Relaxed surfaces of InAl3N4 (Pmn21)

Miller indices refer to the conventional cell with roughly a = 6.4 Å, b = 5.5 Å, c = 5.2 Å. A slab's termination, or an adsorbate's site, needn't be the most stable one. Unless it was free, the lattice is the bulk crystal's, which may come from another functional.

A (010) slab (12 Al, 4 In and 16 N atoms), relaxed in r2SCAN:
32
Lattice="5.1783 0 0 0 6.4171 0 0 0 23.6817" pbc="T T F"
N 3.007 0 7.239
In 5.069 0 7.293
N 3.295 3.209 7.424
Al 5.048 3.209 7.63
Al 2.614 1.616 8.085
Al 2.614 4.801 8.085
N 0.716 1.715 8.226
N 0.716 4.702 8.226
N 3.29 1.466 9.911
N 3.29 4.951 9.911
Al 5.169 1.588 10.015
Al 5.169 4.829 10.015
N 0.697 0 10.735
Al 2.594 0 10.831
In 2.611 3.209 10.899
N 0.423 3.209 10.957
N 3.012 0 12.725
In 0.022 0 12.783
Al 0.005 3.209 12.851
N 3.286 3.209 12.947
Al 2.58 1.621 13.667
Al 2.58 4.796 13.667
N 0.701 1.743 13.77
N 0.701 4.674 13.77
N 3.305 1.493 15.456
N 3.305 4.924 15.456
Al 0.025 1.592 15.597
Al 0.025 4.825 15.597
Al 2.459 0 16.051
N 0.705 0 16.258
N 0.418 3.209 16.443
In 2.48 3.209 16.389

A (100) slab (12 Al, 4 In and 16 N atoms), relaxed in r2SCAN with the first 16 atoms held:
32
Lattice="5.1783 0 0 0 5.5466 0 0 0 25.7087" pbc="T T F"
In 0.005 0.907 10.379
N 2.998 0.876 10.379
N 0.683 4.42 10.379
Al 2.578 4.552 10.379
N 3.28 3.618 11.844
Al 2.58 1.872 11.979
Al 5.169 3.674 11.987
N 0.691 1.928 12.122
Al 5.168 0.994 13.587
N 3.272 1.126 13.587
In 2.594 4.64 13.587
N 0.409 4.671 13.587
N 0.691 1.928 15.053
Al 2.58 1.872 15.195
Al 5.169 3.674 15.187
N 3.28 3.618 15.33
N 3.307 1.109 7.216
N 0.462 4.687 7.241
In 2.536 4.728 7.218
Al 5.061 0.839 7.388
N 0.709 1.944 8.599
Al 2.593 1.878 8.747
Al 5.176 3.676 8.739
N 3.288 3.619 8.891
N 3.017 0.876 16.794
N 0.708 4.421 16.792
In 0.021 0.882 16.857
Al 2.609 4.561 16.853
Al 2.48 2.042 18.173
Al 5.095 3.468 18.182
N 3.324 3.626 18.287
N 0.742 1.926 18.559

A (110) slab (18 Al, 6 In and 24 N atoms), relaxed in r2SCAN with the first 16 atoms held:
48
Lattice="5.1783 0 0 0 8.482 0 0 0 26.245" pbc="T T F"
Al 2.58 4.869 11.366
N 0.691 4.797 11.502
Al 5.168 3.078 11.754
N 3.272 3.164 11.854
N 0.683 7.745 12.247
Al 2.578 7.832 12.347
N 3.28 6.112 12.599
Al 5.169 6.041 12.735
N 0.691 2.58 13.419
Al 2.58 2.435 13.47
In 0.005 0.593 13.786
N 2.998 0.573 13.762
N 0.409 5.482 14.535
In 2.594 5.461 14.512
Al 5.169 3.619 14.828
N 3.28 3.475 14.879
N 0.727 1.192 7.256
Al 2.493 1.078 7.421
N 3.314 7.976 7.672
Al 5.087 8.179 7.765
N 0.711 4.118 8.108
N 3.298 2.509 8.31
Al 0.022 2.463 8.407
Al 2.453 4.137 8.379
Al 2.595 7.261 9.231
N 0.709 7.428 9.235
In 0.013 5.437 9.543
N 3.024 5.424 9.577
N 0.397 1.849 10.324
In 2.591 1.823 10.328
Al 5.172 8.479 10.65
N 3.278 8.32 10.676
Al 2.581 0.016 15.566
N 0.686 8.425 15.699
Al 5.157 6.703 15.938
N 3.263 6.801 16.058
N 0.693 2.914 16.45
Al 2.588 2.998 16.565
N 3.277 1.272 16.815
Al 5.169 1.223 16.93
N 0.694 6.195 17.68
Al 2.597 6.049 17.75
N 3.018 4.242 17.867
In 5.091 4.232 17.921
In 2.506 0.51 18.672
N 0.433 0.676 18.667
Al 5.026 7.445 18.762
N 3.306 7.125 19.097

A (120) slab (30 Al, 10 In and 40 N atoms), relaxed in r2SCAN:
80
Lattice="5.1783 0 0 0 13.9815 0 0 0 26.5161" pbc="T T F"
N 3.31 1.148 7.259
Al 5.076 1.317 7.409
N 0.727 2.896 7.409
Al 2.5 2.732 7.535
N 3.307 6.57 7.731
Al 5.058 6.782 7.978
In 2.539 8.46 8.033
N 0.462 8.496 8.082
N 3.014 12.103 8.404
In 5.092 12.139 8.457
Al 2.61 13.928 8.51
N 0.707 0.123 8.558
N 3.283 3.805 8.83
Al 0.002 3.726 8.894
N 0.69 5.478 9.015
Al 2.584 5.533 9.078
Al 0.007 9.24 9.737
N 3.291 9.293 9.862
Al 2.596 11.058 9.891
N 0.708 10.951 10.013
N 3.279 0.585 10.235
Al 5.17 0.739 10.261
N 0.41 2.616 10.498
In 2.607 2.596 10.502
N 2.998 6.231 10.867
In 0.009 6.257 10.931
Al 2.588 8.096 11.18
N 0.7 8.261 11.193
N 3.287 11.868 11.467
Al 5.171 11.764 11.571
N 0.688 13.538 11.566
Al 2.588 13.589 11.68
Al 5.175 3.342 12.233
N 3.28 3.399 12.36
Al 2.586 5.169 12.417
N 0.697 5.055 12.539
N 3.288 8.666 12.84
Al 5.175 8.825 12.837
N 0.415 10.686 13.112
In 2.599 10.672 13.079
N 3.005 0.35 13.404
In 0.01 0.364 13.437
Al 2.586 2.211 13.679
N 0.699 2.37 13.676
N 3.286 5.981 13.977
Al 5.175 5.868 14.099
N 0.691 7.638 14.156
Al 2.586 7.694 14.283
Al 5.177 11.428 14.836
N 3.277 11.479 14.95
Al 2.582 13.254 14.945
N 0.698 13.15 15.049
N 3.289 2.776 15.323
Al 5.177 2.94 15.336
N 0.409 4.805 15.649
In 2.598 4.779 15.585
In 0.018 8.441 16.014
N 2.999 8.42 16.018
Al 2.581 10.297 16.255
N 0.689 10.451 16.281
N 3.297 0.085 16.503
Al 0.007 13.96 16.625
N 0.702 1.744 16.654
Al 2.596 1.796 16.779
Al 5.173 5.503 17.438
N 3.279 5.559 17.501
Al 2.591 7.31 17.622
N 0.694 7.231 17.686
N 3.296 10.913 17.958
Al 0.021 11.09 18.006
N 0.425 12.914 18.112
In 2.503 12.879 18.059
N 3.051 2.54 18.434
In 5.128 2.577 18.483
Al 2.469 4.254 18.538
N 0.718 4.466 18.785
Al 5.089 8.304 18.981
N 3.316 8.141 19.107
Al 2.487 9.719 19.107
N 0.72 9.889 19.257
